Relaxed structures: amorphous La51Nb49 oxide

A learned potential made each cell by melting and quenching, and DFT then relaxed it at 0 K.

A cell of the glass, with its volume free (La18Nb16O67), relaxed in r2SCAN+rVV10:
101
Lattice="11.6133 0 0 0 11.6133 0 0 0 11.6133" pbc="T T T"
O 4.18 0.684 0.097
O 8.096 0.533 0.265
Nb 0.122 9.048 0.493
O 1.295 1.055 0.597
La 2.565 2.992 0.558
La 8.483 9.928 0.555
O 9.632 3.431 0.747
O 9.114 5.973 0.823
O 6.595 2.662 0.876
O 4.473 4.134 1.134
O 1.635 5.061 1.431
La 4.101 10.243 1.383
O 0.233 7.489 1.483
O 6.328 5.818 1.611
O 10.911 10.19 1.632
La 3.891 6.33 1.832
O 10.4 1.33 2.113
O 5.762 0.098 2.206
Nb 8.065 6.431 2.228
O 7.875 8.321 2.196
Nb 6.007 3.829 2.28
Nb 9.429 2.865 2.538
O 7.868 4.281 2.768
O 5.13 8.614 2.832
O 2.26 10.047 2.839
La 0.822 0.396 2.885
O 2.591 2.19 2.938
O 5.433 2.434 3.45
O 10.708 3.827 3.441
La 0.443 6.088 3.371
O 2.492 7.263 3.362
O 9.591 6.377 3.504
O 8.144 1.756 3.62
O 4.665 4.81 3.642
Nb 6.623 0.637 3.794
O 7.487 10.485 3.908
Nb 6.611 8.717 3.953
Nb 3.535 3.287 4.129
O 7.204 6.896 4.205
Nb 1.991 8.829 4.376
O 0.25 8.454 4.496
O 2.13 4.53 4.715
O 0.324 1.29 4.909
O 5.803 0.484 5.419
Nb 9.046 6.696 5.36
O 2.371 10.35 5.53
La 0.061 3.491 5.639
O 5.869 9.101 5.579
O 8.876 8.458 5.68
O 3.905 2.666 5.765
O 10.826 6.064 5.829
O 2.533 7.705 5.985
O 7.979 5.636 6.478
La 3.455 5.504 6.718
La 1.058 0.257 6.812
La 7.804 10.232 7.021
O 1.596 2.524 7.079
La 3.952 9.498 7.115
O 10.234 2.763 7.217
O 5.273 6.913 7.319
O 7.629 1.028 7.376
O 5.255 4.298 7.455
La 0.633 7.221 7.517
La 5.119 1.601 7.573
O 10.358 11.174 7.597
Nb 6.533 5.641 7.847
O 3.326 0.183 7.884
O 1.32 4.932 8.003
Nb 8.695 2.36 8.106
O 5.94 10.162 8.17
O 7.654 7.651 8.303
O 10.364 8.159 8.349
O 7.639 3.847 8.377
O 0.977 9.609 8.437
O 2.954 7.237 8.581
Nb 1.403 3.123 8.883
Nb 10.713 10.03 8.975
O 0.641 1.339 9.173
O 8.801 9.847 9.428
O 3.034 2.735 9.622
Nb 8.949 7.55 9.639
O 3.635 9.625 9.609
O 6.438 5.782 9.716
O 9.522 5.78 9.797
La 5.877 8.532 9.823
O 6.188 1.555 9.899
O 9.116 2.28 9.891
La 2.403 0.019 10.116
Nb 2.627 8.1 10.192
O 0.908 7.321 10.365
O 0.544 3.59 10.614
O 11.291 10.78 10.621
La 7.806 4.189 10.824
O 7.721 7.943 11.023
O 10.264 8.409 11.081
La 10.75 1.452 11.32
O 3.972 7.57 11.384
O 6.125 10.399 11.442
Nb 6.216 0.795 11.541
La 11.348 5.599 11.514
O 1.947 9.555 11.591
